Relaxed structures from a DFT study of S substituting for Si at the coincidence interface of Pnma NiSi(010) with Ta-terminated WC-type TaN(0001)

They can include metastable forms and reference structures, such as a clean host or a free molecule. Learned potentials proposed many of the starting structures, and made any amorphous part.

A slab (N57Ni72SSi71Ta76), relaxed in r2SCAN with the first 58 atoms held:
277
Lattice="5.1101 5.5699 0 -15.3303 11.1397 0 0 0 34.4" pbc="T T F"
N -0.074 0.085 13.691
N -1.903 2.437 13.698
N 1.021 2.714 13.693
N -3.801 4.75 13.738
N -0.84 5.051 13.725
N 2.139 5.364 13.677
N 0.242 7.666 13.691
N -10.554 9.184 13.733
N -7.588 9.476 13.725
N -4.634 9.766 13.745
N -12.416 11.509 13.699
N -9.488 11.824 13.68
N -6.497 12.125 13.7
N -11.359 14.149 13.678
N -8.415 14.457 13.674
N -8.675 6.841 13.757
N -5.695 7.109 13.754
N -2.747 7.384 13.77
N -1.7 10.045 13.775
Ta 0.819 4.392 15.137
Ta 1.862 7.042 15.098
Ta -7.904 11.197 15.1
Ta -12.706 13.131 15.128
Ta -9.766 13.466 15.105
Ta -6.839 13.784 15.136
Ta -0.34 1.745 15.156
Ta -2.147 4.115 15.248
Ta 3.726 4.629 15.182
Ta -7.13 6.185 15.24
Ta -4.139 6.348 15.224
Ta -1.116 6.737 15.195
Ta -8.928 8.512 15.241
Ta -5.986 8.781 15.188
Ta -3.072 9.076 15.245
Ta -0.087 9.301 15.15
Ta -13.846 10.562 15.159
Ta -10.824 10.837 15.226
Ta -4.951 11.445 15.183
Si 2.403 5.701 17.246
Ni -6.505 12.171 17.19
Ni 1.123 1.718 17.268
Si -0.159 3.743 17.339
Ni 0.737 7.537 17.307
Si -10.601 8.76 17.346
Si -7.922 10.109 17.319
Si -12.514 11.301 17.301
Si -9.82 14.911 17.269
Ni -1.857 2.303 17.388
Si -2.525 5.937 17.367
Si -5.017 9.732 17.426
Si -2.6 10.581 17.409
Ni -8.991 12.522 17.361
Ni -11.563 13.456 17.361
Si -5.064 4.278 17.529
Ni -9.11 6.964 17.486
Ni -4.237 7.472 17.526
Ni -6.747 7.99 17.485
Ni -1.676 8.162 17.463
Ta -0.317 1.745 6.504
Ta -5.16 3.797 6.535
Ta -2.203 4.093 6.522
Ta 0.757 4.385 6.508
Ta 3.72 4.674 6.5
Ta -7.036 6.135 6.544
Ta -4.082 6.434 6.542
Ta -1.127 6.73 6.529
Ta 1.832 7.024 6.513
Ta -8.913 8.476 6.529
Ta -5.958 8.771 6.54
Ta -3.004 9.069 6.544
Ta -13.758 10.533 6.501
Ta -10.796 10.822 6.509
Ta -7.837 11.113 6.519
Ta -4.88 11.408 6.535
Ta -12.685 13.173 6.5
Ta -9.722 13.462 6.502
Ta -6.761 13.753 6.514
N -0.048 0.083 7.969
N -1.935 2.432 7.981
N 1.026 2.723 7.971
N -3.819 4.775 8.005
N -0.861 5.069 7.99
N 2.1 5.362 7.974
N -8.652 6.82 8.007
N -5.698 7.114 8.014
N -2.743 7.412 8.011
N 0.214 7.707 7.996
N -10.532 9.165 7.986
N -7.575 9.456 7.999
N -4.619 9.752 8.011
N -1.666 10.049 8.014
N -12.418 11.513 7.971
N -9.458 11.803 7.977
N -6.498 12.096 7.99
N -11.344 14.153 7.967
N -8.382 14.444 7.972
Ta -0.329 1.746 9.38
Ta -5.173 3.797 9.415
Ta -2.214 4.091 9.402
Ta 0.746 4.385 9.385
Ta 3.705 4.677 9.376
Ta -7.054 6.139 9.427
Ta -4.097 6.434 9.424
Ta -1.139 6.729 9.409
Ta 1.821 7.023 9.388
Ta -8.934 8.484 9.41
Ta -5.976 8.777 9.42
Ta -3.021 9.071 9.427
Ta -13.776 10.539 9.378
Ta -10.817 10.83 9.388
Ta -7.858 11.123 9.395
Ta -4.899 11.416 9.414
Ta -12.701 13.177 9.376
Ta -9.742 13.469 9.377
Ta -6.782 13.762 9.39
N -0.055 0.083 10.825
N -1.933 2.433 10.835
N 1.021 2.723 10.825
N 2.1 5.359 10.825
N -10.543 9.173 10.845
N -12.426 11.514 10.828
N -9.472 11.806 10.831
N -6.507 12.104 10.843
N -11.352 14.155 10.82
N -8.392 14.45 10.824
N -3.821 4.771 10.867
N -0.863 5.066 10.851
N -8.66 6.827 10.871
N -5.705 7.114 10.878
N -2.748 7.409 10.877
N 0.211 7.704 10.851
N -7.586 9.46 10.856
N -4.627 9.754 10.873
N -1.673 10.047 10.881
Ta -0.326 1.746 12.269
Ta -5.168 3.787 12.303
Ta -2.205 4.087 12.304
Ta 0.755 4.381 12.273
Ta 3.706 4.676 12.267
Ta -7.055 6.138 12.331
Ta -4.094 6.426 12.326
Ta -1.135 6.72 12.303
Ta 1.833 7.02 12.264
Ta -8.935 8.492 12.311
Ta -5.978 8.777 12.313
Ta -3.019 9.066 12.332
Ta -13.778 10.54 12.27
Ta -10.822 10.831 12.289
Ta -7.861 11.127 12.272
Ta -4.901 11.421 12.305
Ta -12.703 13.176 12.261
Ta -9.748 13.473 12.254
Ta -6.784 13.772 12.279
Si -0.546 1.045 18.799
Ni 3.726 4.467 18.807
Si 2.022 2.965 18.88
Ni -14.128 10.646 18.915
Si -7.966 13.875 18.886
Si -3.299 3.028 19.01
Ni -1.584 4.528 19.006
Ni 0.97 5.1 18.956
Si -0.664 6.726 18.987
Ni -11.557 10.011 19.03
Si -10.638 12.148 18.981
Ni -4.055 5.283 19.206
Si -5.766 6.779 19.159
Si -8.238 8.362 19.19
Si -3.163 8.546 19.215
Ni -6.534 10.022 19.18
Si -5.615 12.213 19.246
Ni -1.456 10.09 19.288
Ni -9 10.621 19.259
Ni -3.974 10.706 19.326
Ni 1.028 1.638 20.541
Ni -1.578 2.313 20.512
Si 2.676 5.687 20.511
Ni -11.706 13.492 20.544
Si 0.109 3.809 20.594
Si -12.582 11.295 20.625
Si -10.014 14.991 20.557
Ni 0.983 7.24 20.673
Ni -9.136 12.821 20.703
Si -4.961 3.883 20.834
Si -2.412 5.786 20.764
Ni -1.545 7.944 20.812
Si -10.063 9.406 20.789
Si -7.454 11.29 20.847
Ni -6.63 13.49 20.826
Si -7.484 5.77 20.932
Ni -4.109 7.277 20.882
Ni -6.642 7.942 20.934
Si -4.983 9.459 20.921
Ni -9.188 7.24 20.95
Si -0.598 1.051 22.187
Si 1.988 2.9 22.207
Ni 3.661 4.432 22.2
Si -3.118 2.925 22.308
Ni -1.443 4.433 22.304
Ni 1.106 5.094 22.253
Ni -14.236 10.704 22.269
Si -10.81 12.248 22.296
Si -0.561 6.623 22.391
Ni -11.681 10.051 22.381
Ni -9.113 10.747 22.412
Si -8.267 14.11 22.386
Ni -3.985 5.136 22.477
Si -3.11 8.52 22.534
Si -8.216 8.587 22.541
Ni -1.421 10.034 22.543
Si -5.703 12.235 22.543
Si -5.667 6.662 22.584
Ni -6.539 10.063 22.602
Ni -3.989 10.711 22.588
Ni 0.992 1.648 23.914
Ni -1.508 2.309 23.887
Si 0.154 3.826 23.918
Si 2.713 5.65 23.905
Ni -11.812 13.495 23.927
Ni 1.075 7.206 23.982
Si -12.672 11.311 23.989
Ni -9.257 12.858 24.031
Si -10.116 15.021 23.972
Si -2.349 5.712 24.07
Ni -9.169 7.293 24.117
Ni -1.457 7.89 24.107
Si -10.101 9.531 24.107
Ni -6.679 13.575 24.12
Si -4.892 3.85 24.163
Ni -4.038 7.218 24.21
Si -4.95 9.402 24.233
Si -7.547 11.396 24.186
Si -7.453 5.727 24.263
Ni -6.629 7.92 24.29
Si -0.63 1.013 25.511
Ni 1.136 5.046 25.537
Si -2.94 2.858 25.599
Ni 3.6 4.409 25.596
Ni -1.327 4.456 25.618
Si 1.879 2.812 25.696
Ni -11.767 10.114 25.673
Ni -14.267 10.641 25.665
Ni -3.984 10.732 25.727
Si -10.911 12.342 25.699
Si -0.43 6.621 25.762
Si -3.015 8.584 25.772
Si -8.342 8.689 25.755
Ni -9.181 10.821 25.796
Si -5.545 12.421 25.804
Si -8.35 14.071 25.803
Ni -3.886 5.049 25.872
Si -5.65 6.528 25.931
Ni -1.265 9.971 25.879
Ni -6.587 10.148 25.856
Ni 1.402 7.053 27.209
Ni -3.987 7.255 27.244
Ni -6.802 7.933 27.181
Ni 0.787 1.406 27.289
Ni -1.417 7.854 27.322
Ni -6.654 13.679 27.273
Si 0.034 3.615 27.398
Si -2.246 5.8 27.418
Si -12.517 11.469 27.418
Si -7.537 11.59 27.391
Ni -9.427 12.711 27.406
Ni -11.921 13.703 27.35
Si -4.73 3.564 27.472
Si 2.238 4.849 27.539
Si -5.072 9.238 27.462
Si -10.486 15.915 27.545
Ni -9.397 8.065 27.571
Ni -2.395 3.592 27.707
Si -10.452 10.137 27.694
Si -1.486 1.447 27.826
Ni -2.978 9.671 27.834
Ni -5.309 11.395 27.796
Si -8.085 6.27 27.892
S -10.234 14.191 28.835

A slab (N57Ni72Si72Ta76), relaxed in r2SCAN with the first 58 atoms held:
277
Lattice="5.1101 5.5699 0 -15.3303 11.1397 0 0 0 34.4" pbc="T T F"
N -0.074 0.085 13.691
N -1.903 2.437 13.698
N 1.021 2.714 13.693
N -3.801 4.75 13.738
N -0.84 5.051 13.725
N 2.139 5.364 13.677
N 0.242 7.666 13.691
N -10.554 9.184 13.733
N -7.588 9.476 13.725
N -4.634 9.766 13.745
N -12.416 11.509 13.699
N -9.488 11.824 13.68
N -6.497 12.125 13.7
N -11.359 14.149 13.678
N -8.415 14.457 13.674
N -8.675 6.841 13.757
N -5.695 7.109 13.754
N -2.747 7.384 13.77
N -1.7 10.045 13.775
Ta 0.819 4.392 15.137
Ta 1.862 7.042 15.098
Ta -7.904 11.197 15.1
Ta -12.706 13.131 15.128
Ta -9.766 13.466 15.105
Ta -6.839 13.784 15.136
Ta -0.34 1.745 15.156
Ta -2.147 4.115 15.248
Ta 3.726 4.629 15.182
Ta -7.13 6.185 15.24
Ta -4.139 6.348 15.224
Ta -1.116 6.737 15.195
Ta -8.928 8.512 15.241
Ta -5.986 8.781 15.188
Ta -3.072 9.076 15.245
Ta -0.087 9.301 15.15
Ta -13.846 10.562 15.159
Ta -10.824 10.837 15.226
Ta -4.951 11.445 15.183
Si 2.403 5.701 17.246
Ni -6.505 12.171 17.19
Ni 1.123 1.718 17.268
Si -0.159 3.743 17.339
Ni 0.737 7.537 17.307
Si -10.601 8.76 17.346
Si -7.922 10.109 17.319
Si -12.514 11.301 17.301
Si -9.82 14.911 17.269
Ni -1.857 2.303 17.388
Si -2.525 5.937 17.367
Si -5.017 9.732 17.426
Si -2.6 10.581 17.409
Ni -8.991 12.522 17.361
Ni -11.563 13.456 17.361
Si -5.064 4.278 17.529
Ni -9.11 6.964 17.486
Ni -4.237 7.472 17.526
Ni -6.747 7.99 17.485
Ni -1.676 8.162 17.463
Ta -0.317 1.745 6.504
Ta -5.16 3.797 6.535
Ta -2.203 4.093 6.522
Ta 0.757 4.385 6.508
Ta 3.72 4.674 6.5
Ta -7.036 6.136 6.544
Ta -4.082 6.434 6.542
Ta -1.127 6.73 6.529
Ta 1.832 7.024 6.513
Ta -8.913 8.476 6.529
Ta -5.958 8.771 6.54
Ta -3.004 9.069 6.544
Ta -13.758 10.533 6.501
Ta -10.796 10.822 6.509
Ta -7.837 11.113 6.519
Ta -4.88 11.408 6.535
Ta -12.685 13.173 6.5
Ta -9.722 13.462 6.502
Ta -6.761 13.753 6.514
N -0.048 0.083 7.969
N -1.935 2.432 7.981
N 1.026 2.723 7.971
N -3.819 4.775 8.005
N -0.861 5.069 7.99
N 2.1 5.362 7.974
N -8.652 6.82 8.007
N -5.698 7.114 8.014
N -2.743 7.412 8.011
N 0.214 7.707 7.996
N -10.532 9.165 7.986
N -7.575 9.456 7.999
N -4.619 9.752 8.011
N -1.666 10.049 8.014
N -12.418 11.513 7.971
N -9.458 11.803 7.977
N -6.498 12.096 7.99
N -11.344 14.153 7.967
N -8.382 14.444 7.972
Ta -0.329 1.746 9.38
Ta -5.173 3.797 9.415
Ta -2.214 4.091 9.402
Ta 0.746 4.385 9.385
Ta 3.705 4.677 9.376
Ta -7.054 6.139 9.427
Ta -4.097 6.434 9.424
Ta -1.139 6.729 9.409
Ta 1.821 7.023 9.388
Ta -8.934 8.484 9.41
Ta -5.976 8.777 9.421
Ta -3.021 9.071 9.427
Ta -13.776 10.539 9.378
Ta -10.817 10.83 9.388
Ta -7.858 11.123 9.395
Ta -4.899 11.416 9.414
Ta -12.701 13.177 9.376
Ta -9.742 13.469 9.377
Ta -6.782 13.762 9.39
N -0.055 0.083 10.825
N -1.933 2.433 10.835
N 1.021 2.723 10.825
N 2.099 5.359 10.825
N -10.543 9.173 10.845
N -12.426 11.514 10.828
N -9.472 11.806 10.831
N -6.507 12.104 10.843
N -11.352 14.155 10.82
N -8.392 14.45 10.824
N -3.821 4.771 10.867
N -0.863 5.066 10.851
N -8.66 6.827 10.871
N -5.705 7.114 10.878
N -2.748 7.409 10.877
N 0.211 7.704 10.851
N -7.586 9.46 10.856
N -4.627 9.754 10.873
N -1.673 10.047 10.881
Ta -0.326 1.746 12.269
Ta -5.168 3.787 12.303
Ta -2.205 4.087 12.304
Ta 0.755 4.381 12.273
Ta 3.706 4.676 12.267
Ta -7.055 6.138 12.331
Ta -4.094 6.426 12.326
Ta -1.135 6.72 12.303
Ta 1.833 7.02 12.264
Ta -8.935 8.492 12.311
Ta -5.978 8.777 12.313
Ta -3.019 9.066 12.332
Ta -13.778 10.54 12.27
Ta -10.822 10.831 12.289
Ta -7.861 11.127 12.272
Ta -4.901 11.421 12.305
Ta -12.703 13.176 12.261
Ta -9.748 13.473 12.254
Ta -6.784 13.772 12.279
Si -0.54 1.046 18.8
Ni 3.729 4.468 18.805
Si 2.024 2.965 18.88
Ni -14.125 10.645 18.919
Si -7.96 13.87 18.883
Si -3.297 3.031 19.007
Ni -1.583 4.529 19.002
Ni 0.973 5.102 18.956
Si -0.663 6.725 18.986
Ni -11.559 10.011 19.033
Si -10.639 12.146 18.979
Ni -4.054 5.283 19.205
Si -5.77 6.774 19.156
Si -8.245 8.358 19.189
Si -3.164 8.546 19.213
Ni -6.541 10.016 19.182
Si -5.625 12.206 19.248
Ni -1.456 10.089 19.287
Ni -9.008 10.612 19.258
Ni -3.979 10.704 19.324
Ni 1.035 1.643 20.55
Ni -1.573 2.317 20.509
Si 2.684 5.69 20.51
Ni -11.703 13.491 20.544
Si 0.11 3.817 20.594
Si -12.58 11.293 20.634
Si -10.012 14.989 20.559
Ni 0.987 7.241 20.666
Ni -9.141 12.816 20.7
Si -4.957 3.88 20.83
Si -2.408 5.786 20.763
Ni -1.544 7.945 20.806
Si -10.073 9.401 20.795
Si -7.465 11.282 20.849
Ni -6.639 13.484 20.829
Si -7.491 5.767 20.928
Ni -9.199 7.232 20.947
Ni -4.111 7.274 20.876
Ni -6.648 7.936 20.931
Si -4.989 9.452 20.916
Si -0.597 1.057 22.184
Si 2.005 2.917 22.204
Ni 3.67 4.441 22.208
Ni 1.115 5.107 22.246
Si -3.114 2.927 22.304
Ni -1.436 4.441 22.307
Ni -14.234 10.701 22.272
Si -10.803 12.251 22.306
Si -0.553 6.63 22.386
Ni -11.689 10.043 22.394
Ni -9.121 10.735 22.42
Si -8.275 14.097 22.397
Ni -3.983 5.135 22.471
Si -3.114 8.518 22.528
Si -8.223 8.57 22.541
Ni -1.421 10.029 22.533
Si -5.723 12.227 22.549
Si -5.668 6.655 22.576
Ni -6.549 10.051 22.595
Ni -4 10.704 22.579
Ni 1 1.674 23.874
Ni -1.502 2.325 23.877
Si 0.168 3.855 23.927
Si 2.723 5.656 23.923
Ni 1.082 7.208 23.982
Si -12.669 11.325 23.984
Ni -11.798 13.501 23.951
Si -10.109 15.02 23.979
Si -2.353 5.727 24.057
Ni -9.179 7.264 24.109
Ni -1.456 7.898 24.097
Si -10.114 9.484 24.097
Ni -9.265 12.853 24.06
Ni -6.711 13.547 24.146
Si -4.888 3.852 24.159
Ni -4.044 7.218 24.206
Si -4.956 9.397 24.225
Si -7.562 11.372 24.193
Si -7.454 5.711 24.254
Ni -6.628 7.903 24.282
Si -0.606 1.049 25.499
Si -2.929 2.856 25.596
Si 1.896 2.872 25.633
Ni 3.636 4.441 25.632
Ni -1.334 4.481 25.598
Ni 1.149 5.069 25.581
Ni -14.248 10.685 25.615
Si -8.338 8.637 25.741
Ni -11.784 10.086 25.659
Ni -3.984 10.72 25.718
Si -10.893 12.31 25.71
Si -0.426 6.644 25.761
Si -3.017 8.579 25.769
Ni -9.187 10.735 25.771
Si -5.557 12.398 25.812
Ni -3.887 5.046 25.873
Si -5.656 6.521 25.932
Ni -1.265 9.964 25.875
Ni -6.587 10.115 25.851
Si -8.431 14.079 25.88
Ni 0.851 1.536 27.225
Ni 1.432 7.046 27.217
Ni -3.99 7.249 27.241
Ni -6.811 7.921 27.195
Ni -1.421 7.863 27.327
Ni -6.711 13.638 27.284
Ni -11.931 13.653 27.328
Si 0.025 3.682 27.364
Si -2.242 5.81 27.407
Si -12.545 11.448 27.404
Si -7.521 11.521 27.407
Ni -9.441 12.571 27.43
Si -4.725 3.555 27.469
Si -5.078 9.222 27.47
Si 2.314 4.796 27.593
Ni -9.431 8.061 27.556
Si -10.361 16.142 27.581
Ni -2.393 3.609 27.7
Si -10.49 10.128 27.683
Si -1.457 1.498 27.81
Ni -2.989 9.676 27.83
Ni -5.297 11.372 27.804
Si -8.102 6.274 27.908
Si -10.173 14.161 28.729

A slab (N57Ni72SSi71Ta76), relaxed in r2SCAN with the first 58 atoms held:
277
Lattice="5.1101 5.5699 0 -15.3303 11.1397 0 0 0 34.4" pbc="T T F"
N -0.074 0.085 13.691
N -1.903 2.437 13.698
N 1.021 2.714 13.693
N -3.801 4.75 13.738
N -0.84 5.051 13.725
N 2.139 5.364 13.677
N 0.242 7.666 13.691
N -10.554 9.184 13.733
N -7.588 9.476 13.725
N -4.634 9.766 13.745
N -12.416 11.509 13.699
N -9.488 11.824 13.68
N -6.497 12.125 13.7
N -11.359 14.149 13.678
N -8.415 14.457 13.674
N -8.675 6.841 13.757
N -5.695 7.109 13.754
N -2.747 7.384 13.77
N -1.7 10.045 13.775
Ta 0.819 4.392 15.137
Ta 1.862 7.042 15.098
Ta -7.904 11.197 15.1
Ta -12.706 13.131 15.128
Ta -9.766 13.466 15.105
Ta -6.839 13.784 15.136
Ta -0.34 1.745 15.156
Ta -2.147 4.115 15.248
Ta 3.726 4.629 15.182
Ta -7.13 6.185 15.24
Ta -4.139 6.348 15.224
Ta -1.116 6.737 15.195
Ta -8.928 8.512 15.241
Ta -5.986 8.781 15.188
Ta -3.072 9.076 15.245
Ta -0.087 9.301 15.15
Ta -13.846 10.562 15.159
Ta -10.824 10.837 15.226
Ta -4.951 11.445 15.183
Si 2.403 5.701 17.246
Ni -6.505 12.171 17.19
Ni 1.123 1.718 17.268
Si -0.159 3.743 17.339
Ni 0.737 7.537 17.307
Si -10.601 8.76 17.346
Si -7.922 10.109 17.319
Si -12.514 11.301 17.301
Si -9.82 14.911 17.269
Ni -1.857 2.303 17.388
Si -2.525 5.937 17.367
Si -5.017 9.732 17.426
Si -2.6 10.581 17.409
Ni -8.991 12.522 17.361
Ni -11.563 13.456 17.361
Si -5.064 4.278 17.529
Ni -9.11 6.964 17.486
Ni -4.237 7.472 17.526
Ni -6.747 7.99 17.485
Ni -1.676 8.162 17.463
Ta -0.317 1.745 6.504
Ta -5.16 3.797 6.535
Ta -2.203 4.093 6.522
Ta 0.757 4.385 6.508
Ta 3.72 4.674 6.5
Ta -7.036 6.135 6.544
Ta -4.082 6.434 6.542
Ta -1.127 6.73 6.529
Ta 1.832 7.024 6.513
Ta -8.913 8.476 6.529
Ta -5.958 8.771 6.54
Ta -3.004 9.069 6.544
Ta -13.758 10.533 6.501
Ta -10.797 10.822 6.509
Ta -7.837 11.113 6.519
Ta -4.88 11.408 6.535
Ta -12.685 13.173 6.5
Ta -9.722 13.462 6.502
Ta -6.761 13.753 6.514
N -0.049 0.083 7.969
N -1.935 2.432 7.981
N 1.026 2.723 7.971
N -3.819 4.775 8.005
N -0.861 5.069 7.99
N 2.1 5.362 7.974
N -8.652 6.82 8.007
N -5.698 7.114 8.014
N -2.743 7.412 8.011
N 0.214 7.707 7.996
N -10.532 9.165 7.986
N -7.575 9.456 7.999
N -4.619 9.752 8.011
N -1.666 10.049 8.014
N -12.418 11.513 7.971
N -9.458 11.803 7.977
N -6.498 12.096 7.99
N -11.344 14.153 7.967
N -8.382 14.444 7.972
Ta -0.329 1.746 9.38
Ta -5.173 3.797 9.415
Ta -2.214 4.091 9.402
Ta 0.746 4.385 9.385
Ta 3.705 4.677 9.376
Ta -7.054 6.139 9.427
Ta -4.097 6.434 9.424
Ta -1.139 6.729 9.409
Ta 1.821 7.023 9.388
Ta -8.934 8.484 9.41
Ta -5.976 8.777 9.421
Ta -3.021 9.071 9.427
Ta -13.776 10.539 9.378
Ta -10.817 10.83 9.388
Ta -7.858 11.123 9.395
Ta -4.899 11.416 9.414
Ta -12.701 13.177 9.376
Ta -9.742 13.469 9.377
Ta -6.782 13.762 9.39
N -0.055 0.083 10.825
N -1.933 2.433 10.835
N 1.021 2.723 10.825
N 2.099 5.359 10.825
N -10.544 9.173 10.845
N -12.426 11.514 10.828
N -9.472 11.806 10.831
N -6.507 12.104 10.843
N -11.352 14.155 10.82
N -8.392 14.45 10.824
N -3.821 4.771 10.867
N -0.863 5.066 10.851
N -8.66 6.827 10.871
N -5.705 7.114 10.878
N -2.748 7.409 10.877
N 0.211 7.704 10.851
N -7.586 9.46 10.856
N -4.627 9.754 10.873
N -1.673 10.048 10.881
Ta -0.326 1.746 12.269
Ta -5.168 3.787 12.303
Ta -2.205 4.087 12.304
Ta 0.755 4.381 12.273
Ta 3.706 4.676 12.267
Ta -7.055 6.138 12.331
Ta -4.094 6.426 12.326
Ta -1.135 6.72 12.303
Ta 1.833 7.02 12.264
Ta -8.935 8.492 12.311
Ta -5.978 8.777 12.313
Ta -3.019 9.066 12.332
Ta -13.778 10.54 12.27
Ta -10.822 10.831 12.289
Ta -7.861 11.127 12.272
Ta -4.901 11.421 12.305
Ta -12.703 13.176 12.261
Ta -9.748 13.473 12.254
Ta -6.784 13.772 12.279
Si -0.546 1.047 18.802
Ni 3.726 4.468 18.809
Si 2.021 2.964 18.881
Ni -14.129 10.647 18.916
Si -7.97 13.878 18.886
Si -3.296 3.027 19.01
Ni -1.584 4.528 19.004
Ni 0.97 5.1 18.956
Si -0.665 6.727 18.988
Ni -11.558 10.014 19.031
Si -10.639 12.151 18.982
Ni -4.052 5.28 19.209
Si -5.765 6.774 19.157
Si -8.241 8.366 19.186
Si -3.159 8.543 19.216
Ni -6.536 10.022 19.182
Si -5.617 12.21 19.245
Ni -1.454 10.088 19.288
Ni -9.004 10.623 19.253
Ni -3.976 10.704 19.327
Ni 1.028 1.639 20.548
Ni -1.576 2.313 20.52
Si 2.677 5.687 20.512
Ni -11.709 13.495 20.547
Si 0.109 3.813 20.596
Si -12.585 11.299 20.626
Si -10.017 14.997 20.565
Ni 0.985 7.238 20.671
Ni -9.142 12.825 20.706
Si -4.957 3.878 20.836
Si -2.406 5.78 20.769
Ni -1.543 7.941 20.816
Si -10.061 9.41 20.788
Si -7.463 11.296 20.844
Ni -6.632 13.495 20.815
Si -7.486 5.77 20.928
Ni -9.19 7.241 20.943
Ni -4.108 7.271 20.882
Ni -6.645 7.94 20.929
Si -4.987 9.452 20.915
Si -0.599 1.054 22.195
Si 1.985 2.895 22.218
Ni 3.65 4.435 22.206
Si -3.113 2.92 22.316
Ni -1.433 4.433 22.316
Ni 1.114 5.092 22.256
Ni -14.236 10.707 22.283
Si -10.813 12.258 22.309
Si -0.55 6.62 22.391
Ni -11.677 10.055 22.368
Ni -9.117 10.752 22.422
Si -8.257 14.112 22.385
Ni -3.984 5.129 22.48
Si -3.115 8.523 22.529
Si -8.221 8.586 22.536
Ni -1.422 10.033 22.541
Si -5.709 12.239 22.535
Si -5.669 6.658 22.577
Ni -6.547 10.066 22.594
Ni -3.997 10.711 22.576
Ni 0.992 1.65 23.922
Ni -1.498 2.308 23.892
Si 0.17 3.838 23.942
Si 2.72 5.64 23.94
Si -10.156 15.018 23.941
Ni 1.08 7.198 23.992
Si -12.65 11.305 23.996
Ni -9.248 12.874 24.046
Ni -11.823 13.495 23.957
Si -2.352 5.717 24.063
Ni -9.175 7.29 24.112
Ni -1.461 7.893 24.094
Si -10.112 9.527 24.104
Ni -6.669 13.576 24.124
Si -4.885 3.839 24.165
Si -7.463 5.73 24.249
Ni -4.044 7.215 24.2
Si -4.958 9.406 24.225
Si -7.547 11.393 24.192
Ni -6.635 7.922 24.278
Si -0.622 1.014 25.547
Si -2.92 2.824 25.617
Ni -1.334 4.462 25.611
Ni 1.146 5.057 25.608
Ni -14.282 10.663 25.552
Si 1.845 2.845 25.696
Ni 3.611 4.428 25.673
Si -0.441 6.627 25.748
Ni -11.768 10.132 25.744
Ni -3.982 10.725 25.724
Si -10.907 12.304 25.674
Si -3.026 8.58 25.759
Si -8.342 8.672 25.755
Ni -9.181 10.789 25.779
Si -5.542 12.401 25.803
Si -8.279 14.087 25.79
Ni -3.891 5.052 25.862
Si -5.651 6.528 25.912
Ni -1.281 9.976 25.856
Ni -6.589 10.14 25.858
Ni 1.324 7.091 27.239
Ni -3.999 7.26 27.24
Ni -6.796 7.922 27.179
Ni 0.81 1.539 27.347
Ni -1.424 7.869 27.306
Ni -9.406 12.775 27.294
Ni -11.941 13.635 27.293
Ni -6.638 13.641 27.304
Si -10.087 14.932 27.293
Si 0.022 3.731 27.437
Si -2.244 5.83 27.407
Si -7.545 11.57 27.404
Si -4.772 3.607 27.465
Si -5.08 9.236 27.472
Si 2.267 4.801 27.646
Ni -9.374 8.022 27.578
Si -12.419 11.425 27.592
Si -1.548 1.575 27.7
Ni -2.463 3.653 27.697
Si -10.386 10.082 27.7
Ni -2.981 9.656 27.83
Ni -5.309 11.387 27.805
Si -8.058 6.243 27.885
S -14.296 10.843 28.701
